Relaxed structures from a DFT study of O on As's site in InGaAs2 (P-4m2); In and Ga in alternate (001) planes (the real alloy is mostly random)

They can include metastable forms, forms that only their symmetry keeps from distorting, and reference structures, such as a clean host or a free molecule. Many lattices were held, and may come from another functional. Learned potentials proposed many of the starting structures, and made any amorphous part.

A supercell with the defect (31 As, 16 Ga, 16 In and 1 O atoms, charge +1), relaxed in r2SCAN:
64
Lattice="8.306 -8.306 0 8.306 8.306 0 0 0 11.8449" pbc="T T T"
In 8.283 0.042 0
In 12.438 0.073 0.005
In 4.132 4.097 0.005
In 4.009 -3.921 0.124
In 4.006 -0.226 0.134
O 3.592 -2.081 1.285
As 8.291 6.239 1.549
As 8.328 -6.237 1.594
As 8.425 -2.072 1.565
As 12.495 -2.07 1.568
As 4.156 1.973 1.604
As 8.327 2.1 1.597
As 12.46 2.195 1.606
Ga 2.206 -2.086 2.649
Ga 6.257 -6.24 2.929
Ga 6.256 2.071 2.935
Ga 10.478 -2.091 2.987
Ga 2.095 2.054 2.981
Ga 10.399 2.075 2.977
Ga 6.249 6.219 2.957
Ga 6.715 -2.08 3.259
As 2.119 -0.087 4.219
As 10.439 4.215 4.211
As 6.24 -4.183 4.347
As 10.399 -4.172 4.338
As 10.398 -0.005 4.331
As 14.529 0.001 4.309
As 6.23 4.136 4.314
As 6.239 0.018 4.355
In 4.123 -4.1 5.918
In 0.025 -0.013 5.862
In 4.116 -0.015 5.917
In 12.47 0.021 5.938
In 4.169 4.158 5.94
In 8.345 4.185 5.861
In 8.341 -4.154 5.971
In 8.348 0.024 5.97
As 8.292 -6.252 7.533
As 4.145 -2.061 7.539
As 8.298 -2.067 7.547
As 12.445 -2.066 7.519
As 4.141 2.062 7.515
As 8.287 2.116 7.534
As 12.439 2.114 7.507
As 8.289 6.236 7.489
Ga 6.221 -2.081 8.913
Ga 10.381 -2.084 8.902
Ga 14.517 -2.084 8.866
Ga 6.182 2.028 8.921
Ga 2.076 2.058 8.892
Ga 10.375 2.079 8.888
Ga 14.484 2.107 8.911
Ga 10.345 6.221 8.864
As 14.491 0.005 10.226
As 6.189 4.132 10.228
As 10.347 4.172 10.249
As 10.361 -4.172 10.25
As 6.138 -4.097 10.342
As 6.139 -0.072 10.349
As 2.041 -0.034 10.251
As 10.361 0.003 10.251
In 8.281 -4.176 11.842
In 16.557 0.013 11.814
In 8.254 4.163 11.816

A supercell with the defect (31 As, 16 Ga, 16 In and 1 O atoms, charge +1), relaxed in HSE06:
64
Lattice="8.306 -8.306 0 8.306 8.306 0 0 0 11.8449" pbc="T T T"
In 12.438 0.073 0.005
In 4.133 4.096 0.007
In 3.998 -3.923 0.121
In 3.997 -0.224 0.13
O 3.566 -2.081 1.265
As 8.285 6.239 1.541
As 8.33 -6.239 1.592
As 8.428 -2.073 1.557
As 12.496 -2.07 1.564
As 4.156 1.971 1.601
As 8.327 2.099 1.593
As 12.459 2.196 1.602
Ga 2.2 -2.087 2.639
Ga 6.257 -6.239 2.927
Ga 6.256 2.071 2.936
Ga 10.479 -2.089 2.985
Ga 2.096 2.054 2.983
Ga 10.399 2.075 2.979
Ga 6.247 6.22 2.958
Ga 6.735 -2.08 3.272
As 2.118 -0.089 4.221
As 10.438 4.218 4.215
As 10.401 -4.17 4.342
As 10.399 -0.004 4.337
As 14.531 0.003 4.312
As 6.231 4.137 4.318
As 6.245 -4.187 4.356
As 6.243 0.021 4.364
In 4.123 -4.1 5.917
In 0.026 -0.014 5.863
In 4.115 -0.017 5.916
In 12.472 0.021 5.938
In 4.17 4.157 5.939
In 8.345 4.183 5.861
In 8.346 -4.159 5.973
In 8.349 0.025 5.974
As 8.293 -6.254 7.531
As 4.149 -2.061 7.536
As 8.301 -2.069 7.544
As 12.447 -2.066 7.516
As 4.142 2.061 7.509
As 8.288 2.116 7.532
As 12.441 2.116 7.502
As 8.292 6.235 7.486
Ga 6.225 -2.082 8.915
Ga 10.384 -2.084 8.901
Ga 14.519 -2.085 8.868
Ga 6.183 2.026 8.922
Ga 2.078 2.061 8.89
Ga 10.377 2.079 8.887
Ga 14.485 2.11 8.912
Ga 10.349 6.222 8.863
As 14.49 0.007 10.23
As 6.187 4.131 10.233
As 10.344 4.171 10.249
As 10.362 -4.171 10.256
As 2.038 -0.032 10.251
As 10.36 0.004 10.255
As 6.134 -4.096 10.35
As 6.136 -0.072 10.355
In 8.279 -4.181 11.841
In 8.281 0.043 11.844
In 16.555 0.013 11.812
In 8.254 4.161 11.815

A supercell with the defect (31 As, 16 Ga, 16 In and 1 O atoms, charge +1), relaxed in PBEsol:
64
Lattice="8.306 -8.306 0 8.306 8.306 0 0 0 11.8449" pbc="T T T"
In 8.282 0.049 -0.001
In 12.437 0.077 0.005
In 4.13 4.096 0.007
In 4.002 -3.918 0.123
In 3.997 -0.226 0.133
O 3.586 -2.081 1.281
As 8.286 6.242 1.546
As 8.334 -6.237 1.593
As 8.432 -2.07 1.556
As 12.497 -2.066 1.566
As 4.157 1.974 1.606
As 8.328 2.105 1.598
As 12.461 2.2 1.608
Ga 2.204 -2.092 2.639
Ga 6.261 -6.242 2.926
Ga 6.257 2.068 2.938
Ga 10.478 -2.095 2.985
Ga 2.098 2.05 2.985
Ga 10.4 2.07 2.978
Ga 6.248 6.215 2.96
Ga 6.727 -2.081 3.262
As 2.112 -0.095 4.218
As 10.439 4.215 4.21
As 10.401 -4.173 4.34
As 10.397 -0.009 4.332
As 14.528 0 4.309
As 6.231 4.135 4.317
As 6.243 -4.189 4.35
As 6.238 0.02 4.363
In 4.124 -4.097 5.915
In 0.023 -0.013 5.863
In 4.108 -0.013 5.916
In 12.469 0.024 5.936
In 4.17 4.161 5.942
In 8.348 4.187 5.86
In 8.343 -4.149 5.969
In 8.347 0.027 5.97
As 8.292 -6.249 7.532
As 4.151 -2.058 7.54
As 8.304 -2.063 7.548
As 12.45 -2.061 7.52
As 4.143 2.064 7.514
As 8.285 2.122 7.535
As 12.439 2.118 7.503
As 8.293 6.237 7.49
Ga 6.227 -2.083 8.912
Ga 10.386 -2.086 8.902
Ga 14.521 -2.087 8.869
Ga 6.183 2.02 8.925
Ga 2.078 2.058 8.888
Ga 10.376 2.074 8.884
Ga 14.484 2.108 8.91
Ga 10.352 6.218 8.862
As 2.035 -0.034 10.246
As 14.489 0.005 10.226
As 6.185 4.129 10.229
As 10.344 4.168 10.247
As 10.36 -4.174 10.252
As 6.133 -4.098 10.344
As 10.36 0.002 10.251
As 6.135 -0.076 10.354
In 8.276 -4.179 11.84
In 16.553 0.015 11.812
In 8.253 4.165 11.814

A supercell with the defect (31 As, 16 Ga, 16 In and 1 O atoms, charge +1), relaxed in RPBE:
64
Lattice="8.306 -8.306 0 8.306 8.306 0 0 0 11.8449" pbc="T T T"
In 12.437 0.075 0.004
In 4.128 4.1 0.008
In 4.027 -3.923 0.137
In 4.023 -0.222 0.143
O 3.674 -2.081 1.342
As 8.415 -2.067 1.544
As 8.336 -6.237 1.594
As 12.496 -2.066 1.566
As 4.156 1.979 1.605
As 8.329 2.106 1.6
As 12.463 2.189 1.608
As 8.304 6.241 1.555
Ga 2.223 -2.093 2.666
Ga 6.26 -6.25 2.923
Ga 6.254 2.072 2.935
Ga 10.465 -2.095 2.978
Ga 2.097 2.051 2.986
Ga 10.4 2.067 2.981
Ga 6.253 6.215 2.959
Ga 6.662 -2.081 3.214
As 2.107 -0.096 4.222
As 10.434 4.212 4.216
As 6.223 -4.191 4.333
As 10.393 -4.172 4.336
As 6.217 0.019 4.348
As 10.388 -0.013 4.33
As 14.524 -0.003 4.309
As 6.228 4.135 4.316
In 4.119 -4.092 5.918
In 12.47 -4.139 5.939
In 0.019 -0.012 5.867
In 4.1 -0.008 5.92
In 12.463 0.027 5.935
In 8.344 4.189 5.864
In 8.326 -4.149 5.957
In 8.328 0.029 5.961
As 8.291 -6.247 7.531
As 4.151 -2.054 7.543
As 8.298 -2.064 7.539
As 12.448 -2.059 7.52
As 4.142 2.07 7.514
As 8.283 2.122 7.536
As 12.44 2.121 7.502
As 8.293 6.238 7.498
Ga 6.23 -2.086 8.911
Ga 10.382 -2.087 8.895
Ga 14.52 -2.088 8.872
Ga 6.184 2.019 8.925
Ga 2.079 2.056 8.891
Ga 10.379 2.078 8.885
Ga 14.487 2.107 8.908
Ga 10.355 6.218 8.87
As 10.36 -4.173 10.248
As 10.363 0.001 10.244
As 14.492 0.003 10.225
As 6.185 4.129 10.23
As 6.134 -4.106 10.338
As 6.139 -0.073 10.349
As 2.05 -0.035 10.256
As 10.357 4.168 10.258
In 8.276 -4.18 11.835
In 16.559 0.013 11.813
In 8.287 0.057 11.837
In 8.255 4.167 11.816
